Relaxed surfaces of ScPt3 (Pm-3m)

Miller indices refer to the conventional cell with roughly a = 4.0 Å. A slab's termination, or an adsorbate's site, needn't be the most stable one. Unless it was free, the lattice is the bulk crystal's, which may come from another functional.

A (111) slab (12 Pt and 4 Sc atoms), relaxed in RPBE:
16
Lattice="5.7029 0 0 2.8515 4.9389 0 0 0 21.8846" pbc="T T F"
Sc 0 0 7.449
Pt 4.302 2.484 7.473
Pt 7.104 2.484 7.473
Pt 5.703 4.911 7.473
Sc 5.703 3.293 9.716
Pt 1.424 0.822 9.786
Pt 4.279 0.822 9.786
Pt 2.851 3.295 9.786
Pt 5.703 1.644 12.098
Pt 4.276 4.117 12.098
Pt 7.13 4.117 12.098
Sc 2.851 1.646 12.168
Sc 0 0 14.435
Pt 2.851 0.028 14.412
Pt 1.45 2.455 14.412
Pt 4.253 2.455 14.412

A (111) slab with CO added as an adsorbate (1 C, 1 O, 12 Pt and 4 Sc atoms), relaxed in RPBE with the first 8 atoms held:
18
Lattice="5.7029 0 0 2.8515 4.9389 0 0 0 21.8846" pbc="T T F"
Sc 0 0 6.199
Pt 4.302 2.484 6.223
Pt 7.104 2.484 6.223
Pt 5.703 4.911 6.223
Pt 1.424 0.822 8.536
Pt 4.279 0.822 8.536
Pt 2.851 3.295 8.536
Sc 5.703 3.293 8.466
Sc 2.851 1.626 10.917
Pt 5.703 1.63 10.871
Pt 4.269 4.096 10.862
Pt 7.136 4.096 10.862
Sc 5.703 0.022 13.134
Pt 5.703 4.937 13.156
Pt 1.422 2.451 13.256
Pt 4.281 2.451 13.256
C 2.851 2.481 14.712
O 2.851 2.525 15.899

A (111) slab with CO added as an adsorbate (1 C, 1 O, 12 Pt and 4 Sc atoms), relaxed in RPBE with the first 8 atoms held:
18
Lattice="5.7029 0 0 2.8515 4.9389 0 0 0 21.8846" pbc="T T F"
Sc 0 0 6.199
Pt 4.302 2.484 6.223
Pt 7.104 2.484 6.223
Pt 5.703 4.911 6.223
Pt 1.424 0.822 8.536
Pt 4.279 0.822 8.536
Pt 2.851 3.295 8.536
Sc 5.703 3.293 8.466
Sc 2.851 1.647 10.92
Pt 5.702 1.643 10.864
Pt 4.273 4.118 10.864
Pt 7.131 4.118 10.864
Sc 5.701 0.002 13.113
Pt 2.85 0.008 13.238
Pt 1.43 2.468 13.237
Pt 4.27 2.468 13.238
C 2.85 1.648 14.596
O 2.85 1.648 15.793

A (111) slab with CO added as an adsorbate (1 C, 1 O, 12 Pt and 4 Sc atoms), relaxed in RPBE with the first 8 atoms held:
18
Lattice="5.7029 0 0 2.8515 4.9389 0 0 0 21.8846" pbc="T T F"
Sc 0 0 6.199
Pt 4.302 2.484 6.223
Pt 7.104 2.484 6.223
Pt 5.703 4.911 6.223
Pt 1.424 0.822 8.536
Pt 4.279 0.822 8.536
Pt 2.851 3.295 8.536
Sc 5.703 3.293 8.466
Pt 7.109 4.105 10.841
Sc 2.819 1.627 10.883
Pt 5.648 1.631 10.89
Pt 4.236 4.074 10.889
Sc 0.042 0.023 13.143
Pt 2.899 0.073 13.126
Pt 1.514 2.476 13.128
Pt 4.399 2.538 13.339
C 4.212 2.431 15.194
O 4.1 2.367 16.348

A (211) slab (42 Pt and 14 Sc atoms), relaxed in r2SCAN:
56
Lattice="5.6255 0 0 0 13.7796 0 0 0 26.2676" pbc="T T F"
Sc 2.813 11.501 7.585
Pt 0 11.64 7.611
Pt 1.449 0.07 8.313
Pt 4.177 0.07 8.313
Pt 1.435 6.953 8.418
Pt 4.191 6.953 8.418
Sc 0 2.338 9.042
Sc 0 9.201 8.988
Pt 2.813 9.22 8.971
Pt 2.813 2.277 9.079
Pt 1.389 4.572 9.819
Pt 4.236 4.572 9.819
Pt 1.411 11.443 9.924
Pt 4.215 11.443 9.924
Pt 0 0.008 10.711
Sc 2.813 0.021 10.672
Pt 0 6.868 10.724
Sc 2.813 6.897 10.716
Pt 1.396 2.32 11.498
Pt 4.23 2.32 11.498
Pt 1.401 9.189 11.532
Pt 4.225 9.189 11.532
Sc 0 4.588 12.263
Pt 2.813 4.592 12.302
Pt 2.813 11.481 12.335
Sc 0 11.487 12.356
Pt 1.406 0 13.134
Pt 4.219 0 13.134
Pt 1.406 6.89 13.134
Pt 4.219 6.89 13.134
Pt 0 2.298 13.932
Sc 2.813 2.293 13.911
Pt 0 9.188 13.965
Sc 2.813 9.192 14.005
Pt 1.412 4.591 14.736
Pt 4.214 4.591 14.736
Pt 1.417 11.459 14.769
Pt 4.209 11.459 14.769
Pt 2.813 6.911 15.544
Sc 0 6.882 15.552
Sc 0 13.759 15.595
Pt 2.813 13.772 15.557
Pt 1.402 2.337 16.344
Pt 4.223 2.337 16.344
Pt 1.424 9.208 16.448
Pt 4.202 9.208 16.448
Sc 2.813 11.441 17.225
Pt 0 11.503 17.188
Pt 0 4.56 17.297
Sc 2.813 4.578 17.28
Pt 1.378 6.827 17.849
Pt 4.248 6.827 17.849
Pt 1.364 13.709 17.955
Pt 4.261 13.709 17.955
Pt 2.813 2.139 18.657
Sc 0 2.279 18.682
